Relaxed structures from a DFT study of interstitial H in amorphous In-Ga oxide (In:Ga = 2:1)

They can include metastable forms and reference structures, such as a clean host or a free molecule. Learned potentials proposed many of the starting structures, and made any amorphous part.

A periodic cell (Ga24HIn48O108, charge +1), relaxed in r2SCAN:
181
Lattice="13.109 0 0 0 13.109 0 0 0 13.109" pbc="T T T"
In 7.681 6.171 0.035
In 10.47 1.165 0.132
O 5.619 6.613 0.121
O 6.336 0.946 0.152
O 1.571 9.789 0.198
In 3.658 10.201 0.203
In 0.314 11.412 0.417
O 8.919 12.701 0.501
In 4.314 0.822 0.633
O 0.998 5.001 0.569
O 8.775 2.185 0.803
O 4.217 2.976 0.778
O 7.081 4.196 0.842
O 3.401 12.125 0.937
O 1.004 2.032 1.007
O 11.493 7.412 1.015
O 10.855 4.644 1.148
Ga 10.605 9.061 1.162
In 7.003 9.828 1.193
In 0.581 7.181 1.406
In 12.804 3.753 1.571
In 2.753 4.582 1.642
O 11.93 10.289 1.64
O 4.864 9.451 1.696
O 9.089 10.078 1.747
In 9.011 3.95 1.835
In 7.487 0.509 1.895
Ga 5.656 3.65 1.898
In 4.791 7.303 1.934
In 10.349 11.898 1.945
O 2.654 6.81 1.96
O 6.392 11.748 2.04
O 8.826 6.084 2.059
O 11.253 0.676 2.175
O 0.894 12.26 2.248
Ga 10.827 6.299 2.429
O 6.786 7.918 2.447
O 4.608 5.051 2.468
Ga 2.691 12.415 2.63
In 0.204 1.103 2.684
O 12.719 5.744 2.69
O 3.698 0.865 2.816
O 6.299 2.244 2.983
O 0.762 8.546 2.988
O 1.66 3.603 3.126
O 10.3 8.289 3.162
O 8.842 0.084 3.448
O 12.093 2.883 3.372
Ga 7.634 6.648 3.436
O 9.215 3.221 3.681
Ga 9.322 9.836 3.739
In 12.558 9.962 3.676
In 5.446 10.832 3.675
O 6.677 5.059 3.789
O 3.341 11.145 3.785
In 2.217 7.412 3.941
O 10.735 11.078 3.94
In 10.393 1.582 3.99
O 10.655 5.773 4.245
O 4.294 7.132 4.234
O 7.617 10.477 4.21
O 1.111 0.984 4.515
In 4.899 1.278 4.496
In 12.531 4.685 4.518
Ga 4.871 5.34 4.468
Ga 2.15 2.696 4.685
In 7.48 3.323 4.675
O 3.82 3.907 4.943
O 0.598 11.3 4.901
O 5.817 12.569 5.011
O 7.853 7.204 5.175
O 1.113 6.248 5.279
In 10.325 7.507 5.276
Ga 2.313 10.718 5.264
In 7.99 12.437 5.274
O 12.092 8.811 5.522
O 2.412 8.873 5.513
O 11.562 0.922 5.607
O 9.441 9.37 5.645
O 5.268 9.7 5.567
O 0.898 3.588 5.813
Ga 0.086 12.944 5.752
O 8.795 1.476 5.884
O 3.325 1.673 5.888
O 6.074 2.409 5.895
In 7.373 9.274 6.021
O 11.39 3.926 6.191
O 5.326 5.825 6.293
O 7.985 4.496 6.388
In 4.447 7.901 6.386
In 0.693 8.066 6.553
In 11.037 10.468 6.56
O 2.996 11.595 6.727
O 9.582 11.994 6.676
Ga 7.111 6.143 6.759
Ga 1.275 5.09 6.86
Ga 10.136 0.597 6.995
In 4.279 3.404 7.003
O 7.173 11.215 7.009
In 5.122 11.524 7.006
In 12.563 2.495 7.07
O 9.69 6.856 7.141
O 0.82 0.864 7.248
In 9.892 4.738 7.244
O 12.316 11.969 7.17
O 6.575 7.942 7.437
In 7.52 2.384 7.5
O 2.924 4.968 7.647
O 0.125 6.378 7.599
In 2.871 0.493 7.661
O 0.745 9.708 7.768
O 4.948 0.315 8.037
O 3.122 7.791 8.015
O 11.205 1.369 8.321
O 10.759 9.364 8.339
O 8.546 0.663 8.392
O 5.841 3.265 8.466
O 0.392 3.868 8.482
O 4.595 10.224 8.61
O 8.921 3.454 8.699
Ga 10.312 7.586 8.749
In 2.561 10.134 8.695
O 3.129 2.345 8.753
O 7.162 5.857 8.782
In 8.05 11.761 8.828
In 12.991 12.94 8.939
Ga 3.07 6.236 8.995
O 10.651 5.541 9.091
Ga 7.04 7.808 9.273
O 2.105 12.292 9.313
In 12.581 9.571 9.42
Ga 1.544 2.844 9.497
In 12.724 5.657 9.464
O 7.48 9.77 9.52
Ga 6.012 4.62 9.775
In 5.406 1.134 9.929
In 9.63 1.848 9.876
O 8.86 7.596 9.958
O 11.86 7.664 9.992
O 0.45 1.477 10.079
O 4.492 5.691 10.099
In 8.925 5.23 10.219
O 1.618 6.085 10.153
O 12.161 11.462 10.158
O 6.37 12.307 10.157
O 1.361 9.488 10.332
In 5.553 10.282 10.483
O 5.85 8.044 10.711
O 9.194 11.519 10.761
O 7.721 1.363 10.889
O 5.528 3.02 10.991
Ga 2.684 12.524 11.096
O 10.763 0.764 11.185
In 8.727 9.462 11.239
O 1.716 3.442 11.301
O 7.165 4.943 11.304
Ga 10.89 12.043 11.307
O 9.561 3.432 11.391
O 3.799 11.061 11.405
O 3.773 0.942 11.519
O 12.335 5.21 11.524
Ga 4.58 6.811 11.716
In 3.74 3.423 11.834
Ga 1.733 8.626 11.845
Ga 1.383 5.422 11.907
In 11.425 7.223 11.995
In 7.515 12.611 11.975
In 0.495 1.663 12.143
O 3.508 8.274 12.141
O 1.189 12.756 12.145
O 9.689 5.947 12.172
H 6.868 8.21 12.17
In 7.404 2.869 12.254
Ga 10.9 4.293 12.347
O 6.857 10.614 12.312
O 0.599 7.295 12.403
O 10.491 9.148 12.353
O 3.272 5.386 12.462
O 7.701 8.248 12.719
O 11.877 2.713 12.874
O 11.523 12.214 13.04

A periodic cell (Ga24HIn48O108, charge +1), relaxed in HSE06:
181
Lattice="13.109 0 0 0 13.109 0 0 0 13.109" pbc="T T T"
In 7.668 6.157 0.028
In 10.473 1.164 0.132
O 5.61 6.594 0.119
O 6.346 0.914 0.173
O 1.571 9.813 0.179
In 3.65 10.193 0.194
In 0.323 11.426 0.417
O 8.932 12.709 0.519
In 4.329 0.809 0.623
O 1.012 4.963 0.564
O 8.781 2.192 0.77
O 4.213 2.956 0.762
O 7.073 4.18 0.83
O 3.426 12.117 0.929
O 0.958 2.021 1.004
O 11.488 7.39 1.032
O 10.834 4.617 1.137
Ga 10.592 9.04 1.201
In 6.99 9.815 1.201
In 0.57 7.142 1.422
In 12.789 3.734 1.548
O 4.862 9.421 1.645
O 11.931 10.282 1.634
In 2.746 4.571 1.665
O 9.076 10.093 1.749
In 8.991 3.932 1.829
In 7.49 0.486 1.906
Ga 5.645 3.632 1.884
In 4.782 7.293 1.926
In 10.372 11.881 1.915
O 2.639 6.787 1.974
O 8.813 6.06 2.057
O 6.399 11.722 2.07
O 11.253 0.663 2.171
O 0.922 12.275 2.233
Ga 10.821 6.25 2.404
O 6.771 7.91 2.444
O 4.604 5.029 2.469
Ga 2.719 12.402 2.617
In 0.205 1.1 2.687
O 12.719 5.688 2.67
O 3.736 0.839 2.814
O 6.297 2.252 2.983
O 0.737 8.522 2.987
O 1.688 3.558 3.125
O 10.26 8.309 3.152
O 12.085 2.878 3.354
Ga 7.632 6.656 3.434
O 8.82 0.113 3.469
O 9.195 3.201 3.669
Ga 9.318 9.867 3.74
In 12.563 9.971 3.67
In 5.464 10.861 3.719
O 6.669 5.078 3.806
O 3.36 11.136 3.782
In 2.208 7.421 3.942
O 10.742 11.089 3.907
In 10.389 1.573 3.975
O 10.677 5.799 4.228
O 4.273 7.137 4.213
O 7.622 10.502 4.244
O 1.089 0.994 4.519
In 4.912 1.284 4.495
In 12.508 4.665 4.51
Ga 4.867 5.355 4.476
Ga 2.143 2.695 4.702
In 7.477 3.349 4.68
O 0.61 11.308 4.886
O 3.815 3.94 4.987
O 5.825 12.587 5.037
O 7.883 7.224 5.164
O 1.093 6.268 5.274
In 10.307 7.524 5.252
Ga 2.323 10.726 5.263
In 7.99 12.462 5.292
O 12.081 8.833 5.505
O 2.4 8.878 5.511
O 11.55 0.937 5.6
O 9.447 9.389 5.644
O 5.284 9.706 5.59
Ga 0.075 12.952 5.745
O 0.887 3.605 5.812
O 8.78 1.488 5.909
O 3.333 1.672 5.874
O 6.081 2.419 5.885
In 7.39 9.302 6.04
O 11.395 3.944 6.205
O 5.342 5.906 6.275
O 7.994 4.527 6.382
In 4.452 7.915 6.377
In 0.662 8.082 6.53
In 11.029 10.478 6.568
O 9.591 12.012 6.649
O 3.02 11.613 6.711
Ga 1.279 5.112 6.846
Ga 7.123 6.173 6.751
Ga 10.129 0.612 6.989
In 4.253 3.392 7.017
O 7.175 11.236 7.039
In 5.128 11.535 7.04
In 12.557 2.505 7.077
O 9.75 6.858 7.128
O 0.813 0.869 7.244
In 9.892 4.747 7.249
O 12.325 11.966 7.156
O 6.631 7.964 7.444
In 7.51 2.394 7.499
O 2.919 4.984 7.644
O 0.171 6.405 7.623
In 2.866 0.49 7.657
O 0.766 9.688 7.781
O 3.178 7.806 8.033
O 4.933 0.316 8.081
O 11.197 1.375 8.311
O 10.796 9.354 8.325
O 8.53 0.659 8.403
O 5.837 3.308 8.434
O 0.371 3.872 8.491
O 4.587 10.256 8.637
O 3.09 2.351 8.709
O 8.918 3.451 8.682
Ga 10.322 7.59 8.75
In 2.568 10.105 8.712
O 7.174 5.872 8.788
In 8.03 11.772 8.865
In 13.004 12.933 8.924
Ga 3.069 6.244 8.993
O 10.648 5.548 9.095
Ga 7.056 7.82 9.281
O 2.102 12.282 9.308
In 12.593 9.567 9.419
Ga 1.526 2.842 9.492
In 12.724 5.669 9.467
O 7.485 9.781 9.549
Ga 6.011 4.633 9.758
In 9.616 1.848 9.866
In 5.41 1.095 9.974
O 8.872 7.612 9.955
O 11.856 7.672 10.012
O 0.444 1.466 10.077
O 4.496 5.702 10.098
O 12.157 11.465 10.134
In 8.924 5.238 10.214
O 1.618 6.073 10.158
O 6.378 12.295 10.193
O 1.358 9.468 10.336
In 5.561 10.275 10.498
O 5.856 8.052 10.715
O 9.202 11.505 10.775
O 7.712 1.349 10.905
O 5.518 3.005 10.97
Ga 2.688 12.507 11.09
O 10.72 0.762 11.188
O 1.738 3.42 11.294
O 7.167 4.923 11.291
In 8.718 9.46 11.27
Ga 10.897 12.051 11.291
O 9.558 3.438 11.36
O 3.806 11.047 11.405
O 3.793 0.907 11.513
O 12.322 5.22 11.524
Ga 4.577 6.814 11.714
In 3.753 3.438 11.835
Ga 1.395 5.421 11.913
Ga 1.721 8.617 11.857
In 11.408 7.215 12.008
In 7.536 12.602 11.997
In 0.504 1.664 12.135
O 3.494 8.264 12.132
O 1.203 12.765 12.147
In 7.415 2.871 12.237
O 9.674 5.937 12.17
H 6.855 8.194 12.161
Ga 10.892 4.285 12.329
O 6.887 10.61 12.329
O 0.6 7.284 12.431
O 10.461 9.109 12.391
O 3.274 5.38 12.453
O 7.679 8.226 12.715
O 11.871 2.705 12.847
O 11.538 12.212 13.021

A periodic cell (Ga24HIn48O108, charge -1), relaxed in r2SCAN:
181
Lattice="13.109 0 0 0 13.109 0 0 0 13.109" pbc="T T T"
O 6.365 0.941 0.122
In 10.449 1.15 0.097
O 5.688 6.772 0.073
O 1.647 9.863 0.264
O 0.992 4.923 0.5
In 3.735 10.328 0.523
In 0.321 11.435 0.456
O 8.873 12.719 0.594
O 7.119 4.321 0.745
O 8.777 2.253 0.755
O 4.26 2.932 0.854
Ga 10.566 9.147 0.884
O 0.943 2.081 1.034
O 10.802 4.631 0.994
O 11.397 7.472 0.977
In 7.198 9.424 1.092
In 4.539 0.792 1.158
O 3.271 12.295 1.156
In 0.516 7.137 1.372
In 12.684 3.779 1.479
O 11.905 10.279 1.601
In 2.672 4.431 1.678
O 5.516 10.415 1.689
Ga 5.702 3.832 1.847
In 9.01 4.044 1.795
In 4.6 7.234 1.829
H 3.691 8.824 1.817
O 9.155 10.092 1.776
In 7.579 0.787 1.942
O 2.472 6.596 2.011
In 10.366 11.925 1.989
O 11.182 0.735 2.165
O 8.862 6.133 2.172
O 0.75 12.297 2.316
O 4.534 5.111 2.409
Ga 10.772 6.466 2.542
O 6.562 7.891 2.472
O 12.604 5.741 2.603
In 0.107 1.175 2.709
O 5.802 13.018 2.729
O 6.347 2.477 2.925
Ga 2.502 12.601 2.851
O 0.714 8.514 2.955
O 3.36 1.175 3.088
O 1.553 3.609 3.205
O 12.027 2.912 3.336
O 10.339 8.27 3.297
Ga 7.558 6.689 3.412
O 8.854 0.095 3.488
O 9.153 3.207 3.61
O 6.603 5.118 3.732
Ga 9.362 9.847 3.749
In 12.53 9.918 3.663
In 5.487 11.046 3.683
In 2.149 7.381 3.926
O 3.334 11.307 3.879
In 10.359 1.62 4.049
O 10.772 11.084 3.953
O 7.625 10.548 4.136
O 10.737 5.771 4.342
O 4.196 7.099 4.268
In 5.022 1.155 4.441
O 1.105 0.874 4.496
In 12.625 4.657 4.471
Ga 4.816 5.342 4.461
Ga 2.257 2.54 4.605
In 7.436 3.418 4.629
O 3.845 3.855 4.902
O 0.601 11.227 4.937
O 7.832 7.24 5.14
O 1.062 6.183 5.248
In 10.318 7.511 5.335
Ga 2.336 10.698 5.308
In 8.013 12.434 5.326
O 5.848 12.514 5.305
O 2.374 8.849 5.492
O 11.61 0.895 5.591
O 12.102 8.794 5.572
O 9.418 9.396 5.649
O 5.254 9.708 5.574
O 6.133 2.356 5.832
O 0.98 3.477 5.804
Ga 0.092 12.875 5.763
O 8.886 1.485 5.901
O 3.413 1.586 5.895
In 7.344 9.276 5.972
O 11.45 3.855 6.148
O 8.012 4.529 6.321
O 5.344 5.815 6.262
In 4.437 7.881 6.346
In 0.709 8.038 6.597
In 11.053 10.432 6.602
O 9.633 11.982 6.617
Ga 7.12 6.151 6.742
Ga 1.291 5.01 6.826
O 3.003 11.506 6.824
Ga 10.195 0.558 6.992
In 12.624 2.436 7.048
In 4.269 3.343 6.965
In 9.933 4.697 7.147
O 7.237 11.123 7.083
In 5.165 11.45 7.12
O 9.625 6.832 7.157
O 12.31 11.95 7.202
O 0.866 0.781 7.252
O 6.562 7.937 7.406
In 7.518 2.325 7.457
O 2.953 4.965 7.585
O 0.174 6.32 7.594
In 2.93 0.452 7.69
O 0.719 9.667 7.835
O 3.089 7.782 7.967
O 4.998 0.265 8.124
O 11.23 1.344 8.318
O 8.526 0.585 8.37
O 5.856 3.277 8.387
O 10.766 9.327 8.368
O 0.418 3.821 8.466
O 8.939 3.4 8.61
O 3.117 2.344 8.687
O 7.171 5.833 8.724
Ga 10.32 7.543 8.747
In 2.547 10.126 8.727
O 4.585 10.203 8.747
Ga 3.072 6.218 8.947
In 8.031 11.695 8.919
O 10.682 5.474 9.009
In 13.049 12.894 8.966
Ga 7.048 7.797 9.231
O 2.152 12.263 9.39
Ga 1.567 2.805 9.498
In 12.749 5.593 9.45
In 12.577 9.525 9.51
O 7.488 9.707 9.548
Ga 5.981 4.605 9.717
In 9.606 1.783 9.829
O 8.862 7.534 9.938
O 11.885 7.585 9.948
In 5.473 1.046 10.019
O 4.502 5.709 10.028
O 0.445 1.46 10.08
In 8.919 5.169 10.09
O 1.646 6.024 10.131
O 12.175 11.443 10.171
O 6.372 12.196 10.264
O 1.379 9.487 10.397
O 5.862 7.983 10.645
In 5.542 10.164 10.626
O 9.18 11.461 10.805
O 7.684 1.305 10.867
O 5.55 3.033 10.948
O 10.683 0.687 11.166
O 7.168 4.958 11.222
Ga 2.759 12.511 11.188
O 1.751 3.392 11.298
O 9.522 3.376 11.304
In 8.712 9.354 11.272
Ga 10.883 11.964 11.325
O 3.786 0.973 11.417
O 12.345 5.18 11.492
Ga 4.629 6.819 11.651
O 3.893 11.095 11.659
In 3.762 3.217 11.899
Ga 1.509 5.39 11.892
Ga 1.822 8.688 11.937
O 9.726 5.894 12.012
In 11.456 7.179 11.963
In 7.518 12.534 12.05
O 3.575 8.267 12.143
O 10.736 9.287 12.104
In 0.526 1.654 12.152
In 7.401 2.876 12.196
Ga 10.874 4.255 12.234
O 1.208 12.757 12.171
O 7.004 10.441 12.318
O 3.371 5.293 12.439
O 0.651 7.31 12.396
O 11.857 2.667 12.775
In 7.711 6.268 12.923
O 8.445 8.191 13.058
O 11.512 12.238 13.053

A periodic cell (Ga24HIn48O108, charge -1), relaxed in HSE06:
181
Lattice="13.109 0 0 0 13.109 0 0 0 13.109" pbc="T T T"
O 6.38 0.929 0.141
In 10.453 1.143 0.093
O 5.639 6.706 0.053
O 1.668 9.904 0.262
O 0.984 4.914 0.503
In 3.75 10.349 0.527
In 0.335 11.463 0.462
O 8.887 12.722 0.61
O 8.783 2.259 0.731
O 7.134 4.333 0.73
O 4.268 2.923 0.842
O 10.79 4.578 0.927
Ga 10.618 9.165 0.903
O 0.908 2.101 1.024
O 11.381 7.468 1.002
In 7.202 9.413 1.102
In 4.587 0.807 1.213
O 3.332 12.311 1.164
In 12.651 3.771 1.445
In 0.5 7.093 1.385
O 11.93 10.307 1.613
In 2.664 4.425 1.681
O 5.516 10.383 1.721
Ga 5.704 3.841 1.824
In 9.019 4.057 1.772
In 4.599 7.21 1.817
H 3.698 8.793 1.769
O 9.171 10.061 1.774
In 7.605 0.81 1.948
O 2.455 6.58 2.027
In 10.373 11.928 1.988
O 11.199 0.729 2.158
O 8.917 6.109 2.269
O 0.792 12.346 2.292
O 4.526 5.099 2.406
O 6.567 7.845 2.435
O 12.562 5.704 2.591
Ga 10.777 6.509 2.617
In 0.125 1.198 2.71
Ga 2.534 12.601 2.843
O 5.846 13.026 2.758
O 6.357 2.493 2.898
O 0.674 8.477 2.963
O 3.399 1.161 3.108
O 1.585 3.585 3.209
O 12.03 2.919 3.319
O 10.38 8.298 3.342
Ga 7.561 6.687 3.426
O 8.863 0.108 3.492
O 9.143 3.188 3.576
O 6.589 5.129 3.744
In 12.523 9.905 3.681
In 5.5 11.055 3.693
Ga 9.368 9.859 3.76
In 2.137 7.382 3.927
O 10.775 11.088 3.93
O 3.348 11.307 3.881
In 10.367 1.622 4.033
O 7.633 10.553 4.147
O 4.172 7.099 4.266
O 10.799 5.824 4.417
O 1.102 0.897 4.497
In 5.04 1.147 4.465
In 12.621 4.645 4.473
Ga 4.812 5.353 4.474
Ga 2.262 2.546 4.625
In 7.444 3.437 4.609
O 3.849 3.872 4.942
O 0.611 11.244 4.912
O 7.836 7.271 5.14
O 1.05 6.189 5.246
Ga 2.339 10.707 5.307
In 8.018 12.443 5.323
O 5.862 12.507 5.319
In 10.331 7.55 5.38
O 2.354 8.858 5.483
O 11.609 0.904 5.577
O 12.107 8.827 5.601
O 5.266 9.705 5.593
O 9.421 9.42 5.663
Ga 0.091 12.887 5.749
O 6.162 2.356 5.804
O 0.972 3.49 5.809
O 8.887 1.488 5.899
O 3.425 1.587 5.9
In 7.352 9.293 5.992
O 11.45 3.847 6.156
O 8.024 4.555 6.296
O 5.356 5.873 6.252
In 4.443 7.886 6.339
In 0.71 8.053 6.6
In 11.044 10.448 6.633
O 9.639 12 6.592
Ga 7.132 6.173 6.74
Ga 1.292 5.024 6.818
O 3.013 11.513 6.819
Ga 10.196 0.572 6.969
In 4.242 3.335 6.981
In 12.622 2.44 7.058
In 9.936 4.708 7.13
O 7.237 11.132 7.107
In 5.166 11.447 7.136
O 0.862 0.783 7.247
O 9.628 6.837 7.169
O 12.323 11.951 7.186
In 7.519 2.334 7.437
O 6.595 7.952 7.418
O 2.944 4.965 7.589
O 0.209 6.34 7.611
In 2.926 0.446 7.691
O 0.737 9.652 7.863
O 3.113 7.779 7.961
O 4.981 0.251 8.149
O 11.216 1.342 8.304
O 5.851 3.296 8.35
O 8.496 0.585 8.368
O 10.793 9.311 8.366
O 0.398 3.822 8.476
O 8.939 3.397 8.579
O 3.082 2.341 8.657
O 7.17 5.834 8.723
Ga 10.315 7.542 8.764
In 2.545 10.125 8.754
O 4.571 10.225 8.769
Ga 3.06 6.221 8.943
In 8 11.707 8.949
O 10.681 5.477 8.998
In 13.058 12.879 8.951
Ga 7.048 7.804 9.239
O 2.145 12.253 9.39
Ga 1.546 2.794 9.492
In 12.745 5.606 9.45
In 12.584 9.511 9.522
O 7.478 9.716 9.576
Ga 5.968 4.603 9.695
In 9.585 1.774 9.807
O 8.852 7.544 9.937
In 5.479 1.022 10.035
O 4.496 5.713 10.02
O 11.869 7.586 9.976
O 0.437 1.438 10.072
In 8.916 5.16 10.061
O 1.639 6.015 10.139
O 12.159 11.439 10.145
O 6.372 12.19 10.293
O 1.369 9.484 10.416
O 5.856 7.984 10.648
In 5.544 10.161 10.637
O 9.176 11.445 10.812
O 7.668 1.293 10.874
O 5.541 3.022 10.927
O 10.624 0.677 11.163
O 7.168 4.924 11.189
Ga 2.766 12.508 11.184
O 1.754 3.364 11.291
O 9.511 3.37 11.256
In 8.693 9.353 11.292
Ga 10.878 11.97 11.307
O 3.785 0.97 11.373
O 12.333 5.178 11.481
Ga 4.6 6.816 11.634
O 3.901 11.091 11.664
In 3.764 3.195 11.893
Ga 1.507 5.368 11.892
O 9.702 5.878 11.986
In 11.423 7.155 11.984
Ga 1.804 8.691 11.964
In 0.533 1.652 12.142
O 3.55 8.25 12.12
O 10.701 9.249 12.132
In 7.526 12.532 12.071
In 7.407 2.869 12.18
Ga 10.866 4.227 12.188
O 1.23 12.773 12.182
O 7.002 10.458 12.345
O 3.351 5.253 12.428
O 0.631 7.318 12.426
O 11.855 2.635 12.722
In 7.651 6.255 12.837
O 8.349 8.158 13.017
O 11.525 12.231 13.03

A periodic cell (Ga24In48O108), relaxed in r2SCAN:
180
Lattice="13.109 0 0 0 13.109 0 0 0 13.109" pbc="T T T"
O 6.399 1.018 0.073
In 10.468 1.166 0.086
O 5.71 6.86 0.111
O 1.605 9.832 0.233
In 3.685 10.288 0.261
In 0.294 11.424 0.408
O 8.909 12.719 0.53
O 0.998 5.057 0.557
O 8.794 2.23 0.776
O 7.106 4.279 0.803
O 4.28 2.894 0.884
Ga 10.5 9.159 0.881
O 0.975 2.111 0.997
O 10.859 4.669 1.041
O 11.392 7.512 0.972
O 3.32 12.206 0.992
In 4.607 0.707 1.1
In 7.097 9.413 1.076
In 0.54 7.224 1.372
In 12.76 3.819 1.515
In 2.758 4.575 1.609
O 11.864 10.29 1.589
O 4.997 9.585 1.73
In 9.05 4.015 1.786
O 9.079 10.118 1.75
In 7.588 0.69 1.902
Ga 5.703 3.743 1.904
O 2.634 6.864 1.938
In 4.744 7.328 1.944
In 10.358 11.931 1.967
O 8.862 6.101 2.109
O 11.233 0.726 2.155
O 5.964 12.481 2.248
O 0.797 12.295 2.251
O 4.597 5.121 2.43
Ga 10.783 6.466 2.488
O 6.726 7.859 2.528
O 12.65 5.826 2.644
In 0.175 1.174 2.663
Ga 2.575 12.45 2.691
O 3.509 0.944 2.988
O 6.278 2.297 2.976
O 0.732 8.57 2.969
O 1.641 3.671 3.129
O 12.074 2.944 3.334
O 10.263 8.264 3.264
O 8.874 0.1 3.464
Ga 7.644 6.596 3.456
O 9.17 3.203 3.61
In 12.503 9.95 3.646
In 5.433 10.937 3.604
Ga 9.306 9.842 3.706
O 6.647 5.031 3.765
O 3.302 11.154 3.773
In 2.169 7.416 3.928
O 10.724 11.081 3.936
In 10.402 1.627 3.989
O 7.564 10.523 4.095
O 4.245 7.14 4.231
O 10.672 5.79 4.29
O 1.069 1.001 4.499
In 4.907 1.249 4.524
In 12.545 4.724 4.489
Ga 4.846 5.352 4.458
Ga 2.162 2.689 4.65
In 7.478 3.315 4.673
O 3.814 3.908 4.921
O 0.58 11.296 4.885
O 5.802 12.563 5.115
O 7.836 7.197 5.177
O 1.064 6.252 5.256
In 10.281 7.531 5.313
Ga 2.296 10.719 5.266
In 7.975 12.446 5.264
O 12.062 8.829 5.535
O 2.373 8.872 5.504
O 5.239 9.72 5.534
O 11.558 0.94 5.592
O 9.375 9.418 5.623
Ga 0.069 12.941 5.738
O 0.911 3.59 5.796
O 8.783 1.525 5.879
O 3.317 1.676 5.895
O 6.063 2.412 5.889
In 7.317 9.285 5.959
O 11.397 3.91 6.16
O 5.313 5.841 6.265
O 7.979 4.511 6.36
In 4.426 7.918 6.371
In 0.663 8.085 6.562
In 11.008 10.479 6.558
O 9.585 12.026 6.598
O 2.985 11.592 6.731
Ga 1.274 5.09 6.847
Ga 7.093 6.147 6.755
Ga 10.123 0.617 6.971
In 4.249 3.411 6.997
O 7.185 11.188 7.016
In 5.125 11.522 7.021
In 12.579 2.495 7.051
O 0.816 0.849 7.235
In 9.894 4.728 7.199
O 9.644 6.857 7.156
O 12.293 11.978 7.159
O 6.545 7.957 7.405
In 7.484 2.377 7.501
O 2.931 5.017 7.62
O 0.147 6.383 7.602
In 2.877 0.498 7.675
O 0.719 9.716 7.792
O 3.104 7.823 8.005
O 4.964 0.315 8.067
O 11.191 1.382 8.299
O 10.747 9.362 8.33
O 8.521 0.628 8.362
O 5.82 3.302 8.446
O 0.4 3.873 8.467
O 4.578 10.247 8.632
O 3.095 2.381 8.685
O 8.91 3.441 8.66
Ga 10.303 7.582 8.746
In 2.542 10.154 8.696
O 7.134 5.858 8.751
In 8.02 11.734 8.861
In 12.979 12.944 8.931
O 10.66 5.51 9.048
Ga 3.071 6.266 8.989
Ga 7.024 7.81 9.233
O 2.099 12.296 9.319
Ga 1.546 2.849 9.497
In 12.734 5.644 9.459
In 12.562 9.569 9.455
O 7.476 9.749 9.527
In 9.599 1.822 9.846
Ga 5.961 4.636 9.783
O 8.838 7.569 9.937
O 11.866 7.637 9.944
In 5.46 1.113 9.967
O 0.434 1.488 10.063
In 8.91 5.205 10.147
O 4.485 5.756 10.099
O 12.14 11.471 10.14
O 1.639 6.076 10.165
O 6.368 12.246 10.217
O 1.364 9.495 10.352
In 5.538 10.235 10.513
O 5.813 8.058 10.628
O 7.671 1.355 10.835
O 9.138 11.481 10.8
O 5.533 3.071 10.982
Ga 2.71 12.562 11.102
O 10.689 0.702 11.15
O 1.737 3.418 11.309
O 7.162 5.004 11.279
In 8.681 9.38 11.267
Ga 10.854 11.972 11.313
O 3.779 0.984 11.375
O 9.528 3.406 11.351
O 12.369 5.197 11.499
O 3.816 11.09 11.451
Ga 4.654 6.883 11.693
In 3.747 3.192 11.944
Ga 1.479 5.373 11.897
Ga 1.76 8.665 11.879
In 11.455 7.223 11.961
In 7.511 12.575 12.012
In 0.499 1.66 12.135
O 9.742 5.924 12.053
O 10.695 9.321 12.105
O 1.19 12.764 12.135
In 7.389 2.886 12.221
O 3.525 8.286 12.208
Ga 10.898 4.287 12.265
O 0.592 7.34 12.39
O 6.859 10.518 12.386
O 3.352 5.265 12.51
O 11.866 2.697 12.798
In 7.733 6.268 13.021
O 8.394 8.234 13.034
O 11.518 12.25 13.027
